Relaxed point defects in MoO3 (P21/c)

Each is one defect in a periodic cell, named by the atoms that it adds and removes. Nearby atoms may have rearranged, and its site needn't be the most stable one. Unless it was free, the lattice is the bulk crystal's, which may come from another functional.

N in place of one O atom (Mo16NO47, charge -1), loosely relaxed in r2SCAN:
64
Lattice="7.1919 -7.6202 0.0009 -7.1919 -7.6202 -0.0009 7.0401 0 -7.8251" pbc="T T T"
O 8.549 -11.838 -7.803
O 5.53 -7.744 -7.824
O 8.532 -4.224 -7.807
O 3.466 -11.714 -6.199
Mo 5.267 -11.164 -6.181
O 1.909 -9.63 -6.224
O 9.114 -9.614 -6.209
Mo 1.652 -7.908 -6.2
Mo 8.881 -7.888 -6.201
O 3.502 -4.077 -6.186
Mo 5.265 -3.473 -6.16
O 3.477 -7.385 -6.143
O 10.628 -7.348 -6.128
O 5.57 -13.187 -6.012
O 5.579 -5.645 -6.035
O 4.993 -9.502 -5.694
O 4.983 -1.819 -5.709
O 7.111 -11.158 -5.61
O -0.067 -7.906 -5.553
O 7.068 -7.909 -5.57
Mo 5.29 -7.312 -5.608
O 7.085 -3.54 -5.599
Mo 1.689 -11.695 -5.546
Mo -1.908 -7.27 -5.506
O 1.486 -5.788 -5.547
O 8.629 -5.793 -5.536
Mo 1.692 -4.066 -5.543
O 5.007 -11.535 -3.906
O 2.024 -11.326 -3.899
O 2.03 -8.036 -3.926
O 9.208 -8.043 -3.932
O 5.021 -7.226 -3.906
O 5.023 -3.905 -3.926
O 2.027 -3.704 -3.893
N -2.122 -7.194 -3.845
Mo 5.349 -11.16 -2.271
O -1.607 -9.445 -2.276
O 5.587 -9.439 -2.296
O 7.167 -7.324 -2.3
Mo 5.35 -3.543 -2.275
O -0.046 -11.7 -2.228
Mo 1.729 -7.951 -2.238
O -0.015 -7.318 -2.24
O -0.048 -4.08 -2.232
Mo 1.724 -0.328 -2.244
O 2.071 -13.405 -2.125
O 2.077 -5.787 -2.125
O 1.441 -9.613 -1.803
O 1.441 -1.987 -1.799
Mo 1.776 -11.752 -1.67
O -3.637 -7.871 -1.678
O 3.562 -7.887 -1.681
Mo 5.346 -7.348 -1.659
Mo 1.776 -4.136 -1.671
O 3.544 -11.132 -1.642
Mo -1.859 -7.321 -1.649
O -2.071 -5.601 -1.569
O 5.12 -5.621 -1.645
O 3.543 -3.519 -1.648
O -1.505 -11.03 -0.048
O 5.715 -7.717 -0.038
O -5.692 -7.526 -0.033
O 1.499 -7.523 -0.028
O -1.494 -3.388 -0.03

N in place of one O atom (Mo16NO47, charge +1), loosely relaxed in r2SCAN:
64
Lattice="7.1919 -7.6202 0.0009 -7.1919 -7.6202 -0.0009 7.0401 0 -7.8251" pbc="T T T"
O 12.739 -7.75 -7.765
O 8.578 -4.197 -7.786
O 5.515 -3.242 -7.804
O 5.561 -13.187 -6.219
O 3.496 -11.644 -6.163
Mo 5.259 -11.023 -6.207
O 9.067 -9.583 -6.166
Mo 1.661 -7.87 -6.159
Mo 8.859 -7.859 -6.182
O 1.901 -9.59 -6.147
O 10.63 -7.361 -6.093
O 3.482 -7.329 -6.095
O 3.494 -3.989 -6.093
Mo 5.276 -3.403 -6.119
O 5.563 -5.574 -6.031
O 7.087 -11.148 -5.694
O 4.996 -9.374 -5.74
Mo 5.297 -14.785 -5.583
O 7.041 -7.83 -5.562
O 1.494 -5.751 -5.555
O 7.108 -3.531 -5.559
O 5.03 -1.775 -5.557
Mo 1.703 -11.668 -5.508
O -0.073 -7.819 -5.507
Mo 5.273 -7.21 -5.522
O 8.663 -5.765 -5.54
Mo 1.683 -4.032 -5.52
O 5.091 -11.386 -4.004
O 2.071 -8.03 -3.884
O 9.145 -8.043 -3.886
N -2.126 -6.744 -3.887
O 5.049 -4.038 -3.877
O 2.061 -11.361 -3.845
O 5.022 -7.088 -3.825
O 1.891 -3.705 -3.838
O -2.181 -6.137 -2.712
Mo 5.37 -11.056 -2.351
O -1.552 -9.54 -2.317
O 5.61 -9.339 -2.321
O -0.025 -11.782 -2.187
Mo 1.745 -8.001 -2.207
O -0.018 -7.452 -2.237
O 7.147 -7.289 -2.211
Mo 5.332 -3.755 -2.23
Mo 1.657 -0.364 -2.205
O 2.096 -13.492 -2.09
O 2.018 -5.811 -2.088
O -0.186 -4.223 -2.068
O 1.568 -9.689 -1.804
O 1.361 -2.03 -1.79
Mo 1.811 -11.826 -1.69
O -3.627 -8.035 -1.66
Mo -1.828 -7.811 -1.676
Mo 1.725 -4.162 -1.658
O 3.532 -3.562 -1.704
O 3.714 -11.386 -1.639
O 3.579 -7.86 -1.603
Mo 5.335 -7.378 -1.571
O 5.12 -5.613 -1.498
O -1.538 -10.931 -0.084
O 1.599 -11.843 0
O -1.523 -7.639 -0.028
O -5.67 -7.546 -0.008
O 1.498 -7.537 -0.023

N in place of one O atom (Mo16NO47, charge +3), loosely relaxed in r2SCAN:
64
Lattice="7.1919 -7.6202 0.0009 -7.1919 -7.6202 -0.0009 7.0401 0 -7.8251" pbc="T T T"
O 8.567 -4.237 -7.797
O 8.557 -11.646 -7.695
O 9.095 -9.56 -6.304
Mo 5.258 -11.121 -6.185
O 3.358 -7.353 -6.24
O 10.672 -7.393 -6.206
Mo 5.276 -3.509 -6.199
O 5.555 -13.288 -6.136
O 3.466 -11.737 -6.103
Mo 8.894 -7.885 -6.115
O 5.507 -5.695 -6.131
O 3.485 -4.049 -6.107
O 1.94 -9.656 -6.024
O 0.013 -7.8 -5.867
O 4.946 -9.453 -5.765
O 5.085 -1.826 -5.775
Mo 5.348 -14.945 -5.712
O 7.07 -7.891 -5.722
Mo 5.249 -7.34 -5.689
O 7.103 -3.647 -5.656
O 7.058 -11.195 -5.628
Mo 1.803 -8.015 -5.521
Mo 1.687 -4.076 -5.476
Mo 1.702 -11.763 -5.43
O 8.685 -5.866 -5.399
O 1.517 -5.769 -5.259
O 9.206 -8.182 -4.105
O 5.046 -11.603 -3.96
O -2.035 -7.271 -4.016
O 5.018 -7.27 -3.994
O 5.09 -3.986 -3.951
O 1.96 -3.509 -3.867
O 1.954 -11.367 -3.774
O 2.026 -8.111 -3.801
Mo 8.955 -7.991 -2.406
O 7.184 -7.397 -2.449
Mo 5.353 -11.244 -2.32
O -1.65 -9.521 -2.316
O 5.543 -9.52 -2.328
O -0.012 -7.463 -2.317
Mo 5.402 -3.629 -2.313
O -0.011 -11.776 -2.183
O 2.063 -5.755 -2.21
O -0.037 -4.127 -2.222
O -3.677 -7.886 -1.894
Mo 1.798 -7.448 -1.864
O 3.566 -7.939 -1.751
Mo 5.408 -7.418 -1.754
O 3.522 -11.369 -1.691
Mo -1.803 -7.432 -1.736
O -2.01 -5.724 -1.71
O 5.143 -5.708 -1.715
O 3.525 -3.611 -1.688
Mo 1.734 -3.829 -1.605
O 1.379 -1.956 -1.567
Mo 1.705 -11.234 -1.525
O 1.459 -9.518 -1.523
N 1.774 -13.768 -1.376
O -5.596 -6.601 -0.284
O -1.567 -11.079 -0.059
O -1.588 -7.798 -0.08
O 5.723 -7.766 -0.112
O 1.519 -7.293 -0.067
O -1.551 -3.47 -0.071

N in place of one O atom (Mo16NO47, atomic moments summing to 0.7 μB), loosely relaxed in r2SCAN:
64
Lattice="7.1919 -7.6202 0.0009 -7.1919 -7.6202 -0.0009 7.0401 0 -7.8251" pbc="T T T"
O 8.563 -11.861 -7.796
O 5.542 -7.73 -7.809
O 12.725 -7.718 -7.814
O 3.448 -11.733 -6.216
Mo 5.193 -11.11 -6.197
O 1.882 -9.618 -6.217
O 9.034 -9.649 -6.18
Mo 1.694 -7.895 -6.205
Mo 8.872 -7.9 -6.189
O 3.548 -4.067 -6.239
Mo 5.262 -3.455 -6.193
O 5.561 -13.231 -6.056
O 3.487 -7.391 -6.143
O 10.661 -7.391 -6.14
O 5.588 -5.627 -6.053
O 5.043 -9.454 -5.678
O 5.003 -1.798 -5.705
Mo 5.305 -14.902 -5.585
O -0.116 -7.848 -5.564
Mo 5.312 -7.273 -5.583
O 8.648 -5.827 -5.551
O 7.09 -3.567 -5.587
N 7.057 -11.311 -5.533
O 7.075 -7.88 -5.55
O 1.504 -5.811 -5.538
Mo 1.717 -4.077 -5.526
Mo 8.851 -4.097 -5.544
O 2.015 -8.055 -3.955
O 4.95 -11.544 -3.914
O 2.02 -11.349 -3.907
O 9.21 -8.044 -3.946
O -2.162 -7.171 -3.9
O 5.027 -7.166 -3.894
O 5.027 -3.91 -3.939
O 2.097 -3.686 -3.888
Mo 5.338 -11.156 -2.291
O -1.625 -9.43 -2.317
O 5.561 -9.434 -2.323
Mo 1.74 -7.958 -2.264
O -0.028 -7.352 -2.272
O 7.163 -7.348 -2.27
O -0.048 -4.062 -2.278
Mo 5.342 -3.532 -2.295
Mo 1.74 -0.328 -2.256
O -0.052 -11.685 -2.212
O 2.06 -13.418 -2.129
O 2.052 -5.804 -2.135
O 1.465 -9.611 -1.805
O 1.465 -1.981 -1.801
Mo 1.774 -11.765 -1.662
O -3.619 -7.87 -1.698
O 3.565 -7.875 -1.702
Mo 1.767 -4.144 -1.693
O 3.55 -3.545 -1.651
O 3.549 -11.155 -1.63
Mo -1.831 -7.352 -1.627
Mo 5.356 -7.35 -1.637
O -2.04 -5.629 -1.604
O 5.139 -5.631 -1.617
O -1.53 -10.98 -0.05
O -1.457 -3.355 -0.051
O -5.676 -7.522 -0.023
O 1.509 -7.548 -0.012
O 1.478 -4.222 -0.002

N in place of one O atom (Mo16NO47, charge +2, atomic moments summing to 0.8 μB), loosely relaxed in r2SCAN:
64
Lattice="7.1919 -7.6202 0.0009 -7.1919 -7.6202 -0.0009 7.0401 0 -7.8251" pbc="T T T"
O 5.53 -11.049 -7.759
O 5.441 -7.716 -7.791
O 12.683 -7.711 -7.789
O 8.692 -4.483 -7.682
O 5.284 -3.42 -7.745
O 9.143 -9.604 -6.565
O 1.943 -9.704 -6.355
Mo 8.902 -7.93 -6.275
Mo 1.7 -7.997 -6.233
Mo 5.197 -11.129 -6.07
Mo 1.716 -4.248 -6.143
O 5.664 -13.217 -5.988
O 3.486 -11.775 -6.033
O 3.485 -7.423 -6.01
O 10.691 -7.343 -6.03
O 5.538 -5.615 -6
Mo 5.23 -3.46 -6.037
O -0.091 -7.932 -5.65
O 7.104 -7.92 -5.695
O 7.102 -3.543 -5.688
Mo 5.326 -14.888 -5.57
O 5.004 -9.478 -5.609
Mo 5.319 -7.285 -5.572
O 1.454 -5.843 -5.616
Mo 8.837 -4.114 -5.571
O 3.466 -4.007 -5.643
O 5.034 -1.802 -5.608
N 7.214 -11.108 -5.499
O 8.627 -5.787 -5.365
O 8.002 -10.824 -4.5
O 9.15 -8.222 -3.996
O 5.159 -11.546 -3.877
O 1.947 -11.168 -3.895
O 1.93 -8.12 -3.949
O -2.047 -7.191 -3.871
O 5.184 -7.216 -3.866
O 5.244 -3.905 -3.825
O 2.138 -13.393 -2.424
Mo 1.745 -7.931 -2.257
O 2.087 -5.653 -2.326
Mo 1.758 -0.448 -2.308
Mo 5.365 -11.162 -2.21
Mo -1.855 -11.141 -2.161
O 5.636 -9.459 -2.214
O -1.559 -9.441 -2.184
O 7.243 -7.364 -2.188
O -0.016 -7.274 -2.175
Mo 1.826 -11.766 -2.046
O 0.027 -11.716 -2.038
O -0.055 -4.124 -1.95
O -3.636 -7.885 -1.799
O 3.598 -7.805 -1.777
O 1.477 -2.107 -1.804
O 3.539 -11.106 -1.727
O 1.476 -9.546 -1.732
O 3.548 -3.51 -1.677
Mo -1.829 -7.327 -1.621
Mo 5.386 -7.332 -1.62
O -2.111 -5.617 -1.578
O 5.191 -5.609 -1.574
Mo 1.754 -4.157 -1.537
O 1.745 -12.005 -0.075
O -5.565 -7.533 -0.041
O 1.622 -7.331 -0.039

One interstitial H atom (HMo16O48, charge +1), loosely relaxed in HSE06:
65
Lattice="7.1919 -7.6202 0.0009 -7.1919 -7.6202 -0.0009 7.0401 0 -7.8251" pbc="T T T"
O 8.56 -11.711 -7.774
O 1.449 -7.655 -7.82
O 5.454 -7.677 -7.8
O 8.647 -7.617 -7.82
O 12.643 -7.615 -7.795
O 8.55 -4.142 -7.793
O 5.489 -3.477 -7.813
O 3.437 -11.767 -6.172
Mo 5.138 -11.175 -6.175
Mo 1.723 -7.93 -6.17
Mo 8.945 -7.896 -6.177
O 1.921 -9.629 -6.095
O 9.234 -9.59 -6.115
O 3.477 -7.376 -6.05
O 10.692 -7.3 -6.062
O 3.514 -4.145 -6.117
Mo 5.285 -3.47 -6.138
O 5.616 -5.692 -5.956
O 5.655 -13.189 -5.914
O 4.931 -9.518 -5.785
O 4.995 -1.829 -5.773
O 1.396 -5.751 -5.66
Mo 5.349 -14.872 -5.577
O 7.118 -10.882 -5.592
O 7.079 -8.066 -5.646
O -0.126 -7.877 -5.637
Mo 5.335 -7.338 -5.59
O 8.576 -5.824 -5.617
Mo 1.774 -4.093 -5.58
O 7.077 -3.541 -5.604
H 7.161 -9.907 -5.46
Mo 8.815 -4.128 -5.543
O 1.961 -11.47 -3.913
O 5.054 -11.471 -3.929
O 1.938 -7.931 -3.944
O 9.145 -7.937 -3.934
O -2.078 -7.258 -3.906
O 5.136 -7.319 -3.911
O 1.984 -3.817 -3.927
O 5.065 -3.845 -3.933
Mo 5.353 -11.172 -2.282
Mo 1.737 -7.945 -2.259
Mo 5.351 -3.545 -2.282
Mo 1.737 -0.332 -2.251
O -0.056 -11.636 -2.172
O -1.668 -9.465 -2.21
O 5.528 -9.473 -2.197
O -0.035 -7.421 -2.177
O 7.159 -7.427 -2.179
O -0.055 -4.022 -2.193
O 1.968 -13.415 -1.989
O 1.978 -5.795 -2.032
O 1.539 -9.61 -1.901
O 1.537 -1.998 -1.897
O -3.623 -7.828 -1.761
O 3.568 -7.834 -1.765
O 3.542 -11.24 -1.687
O 5.167 -5.65 -1.719
O -2.015 -5.648 -1.668
O 3.541 -3.615 -1.69
Mo 1.767 -11.751 -1.633
Mo -1.846 -7.352 -1.623
Mo 5.344 -7.35 -1.631
Mo 1.767 -4.139 -1.646
O -1.582 -11.143 -0.007

One interstitial H atom (HMo16O48, atomic moments summing to 0.9 μB), loosely relaxed in HSE06:
65
Lattice="7.1919 -7.6202 0.0009 -7.1919 -7.6202 -0.0009 7.0401 0 -7.8251" pbc="T T T"
O 8.557 -11.684 -7.792
O 5.454 -7.681 -7.807
O 12.656 -7.615 -7.803
O 8.556 -4.133 -7.815
O 3.452 -11.778 -6.178
Mo 5.17 -11.215 -6.19
Mo 1.694 -7.922 -6.175
Mo 8.916 -7.834 -6.183
O 1.892 -9.639 -6.079
O 9.213 -9.555 -6.087
O 10.682 -7.295 -6.07
O 3.515 -4.096 -6.131
Mo 5.317 -3.492 -6.144
O 3.458 -7.391 -6.046
O 5.617 -13.201 -5.902
O 5.576 -5.718 -5.933
O 4.929 -9.538 -5.785
O 5.035 -1.824 -5.789
O 1.419 -5.705 -5.689
Mo 5.315 -14.914 -5.568
O 7.122 -10.868 -5.579
O 7.057 -8.056 -5.631
O -0.103 -7.835 -5.62
Mo 5.303 -7.378 -5.572
O 8.589 -5.826 -5.649
Mo 1.793 -4.038 -5.58
O 7.075 -3.582 -5.606
Mo 1.669 -11.716 -5.547
H 7.155 -9.89 -5.475
O 1.984 -11.46 -3.904
O 5.055 -11.473 -3.909
O 1.947 -7.924 -3.93
O 9.147 -7.914 -3.918
O 5.105 -7.363 -3.887
O -2.1 -7.305 -3.893
O 2.006 -3.794 -3.916
O 5.062 -3.841 -3.926
Mo 5.359 -11.181 -2.265
Mo 5.358 -3.549 -2.277
O -0.05 -11.651 -2.192
O -1.649 -9.467 -2.201
O 5.543 -9.478 -2.176
Mo 1.733 -7.94 -2.249
O -0.037 -7.409 -2.186
O 7.156 -7.418 -2.187
O -0.047 -4.037 -2.208
Mo 1.733 -0.325 -2.239
O 1.98 -13.414 -1.982
O 1.998 -5.795 -2.046
O 1.526 -9.607 -1.9
O 1.525 -1.996 -1.901
O 3.545 -11.23 -1.678
O -3.625 -7.844 -1.746
O 3.564 -7.849 -1.741
O -2.026 -5.655 -1.678
O 5.156 -5.656 -1.731
Mo 1.776 -4.135 -1.664
O 3.55 -3.602 -1.688
Mo 1.773 -11.744 -1.646
Mo -1.851 -7.361 -1.627
Mo 5.338 -7.356 -1.636
O -1.559 -11.181 -0.029
O -5.612 -7.658 -0.006
O 1.583 -7.596 -0.011
O -1.522 -3.523 0

One interstitial H atom (HMo16O48, charge -1), loosely relaxed in HSE06:
65
Lattice="7.1919 -7.6202 0.0009 -7.1919 -7.6202 -0.0009 7.0401 0 -7.8251" pbc="T T T"
O 5.024 -11.132 -7.802
O 5.449 -7.585 -7.791
O 12.632 -7.614 -7.782
O 9.024 -4.093 -7.769
O 4.983 -3.507 -7.786
O 7.129 -11.203 -6.151
Mo 1.723 -7.878 -6.203
Mo 8.921 -7.906 -6.188
Mo 5.23 -11.092 -6.087
O 1.908 -9.585 -6.109
O 9.121 -9.597 -6.074
O 3.476 -7.39 -6.076
O 10.66 -7.37 -6.062
Mo 5.226 -3.461 -6.059
O 7.046 -3.565 -6.018
O 5.534 -13.26 -5.924
O 5.502 -5.637 -5.904
O 1.43 -5.814 -5.757
O 5.071 -9.412 -5.735
O 8.662 -5.775 -5.734
O 3.477 -4.05 -5.657
Mo 8.84 -4.086 -5.674
O 5.02 -1.789 -5.705
O 3.548 -11.638 -5.634
O -0.117 -7.858 -5.633
O 7.094 -7.82 -5.623
Mo -1.86 -7.3 -5.555
Mo 5.332 -7.303 -5.553
Mo 1.617 -4.108 -5.602
O 1.938 -7.872 -3.955
O 1.521 -11.43 -3.898
O 5.606 -11.395 -3.926
O 9.125 -7.962 -3.937
O -2.092 -7.29 -3.87
O 5.102 -7.31 -3.87
O 1.476 -3.86 -3.916
O 5.48 -3.774 -3.874
Mo 8.895 -7.958 -2.254
Mo 1.706 -7.907 -2.272
O 1.984 -13.427 -2.196
O 3.579 -11.177 -2.238
Mo -1.795 -11.129 -2.164
Mo 5.403 -11.13 -2.226
O -0.049 -7.361 -2.186
O 7.158 -7.383 -2.175
O -1.613 -9.421 -2.067
O 5.611 -9.429 -2.08
O 3.497 -3.562 -2.127
Mo 1.786 -11.754 -2.017
O 1.504 -9.571 -1.958
O 2.015 -5.81 -2.035
O 1.506 -1.993 -1.879
O -0.078 -11.648 -1.751
O 3.565 -7.862 -1.75
O -3.642 -7.831 -1.743
O -2.073 -5.624 -1.714
O 5.112 -5.648 -1.702
Mo 1.805 -4.142 -1.668
O -0.036 -4.047 -1.74
Mo -1.879 -7.327 -1.623
Mo 5.311 -7.349 -1.615
O 2.201 -11.612 -0.078
H 3.161 -11.41 -0.034
O 1.593 -7.657 -0.024
O -5.602 -7.617 -0.037
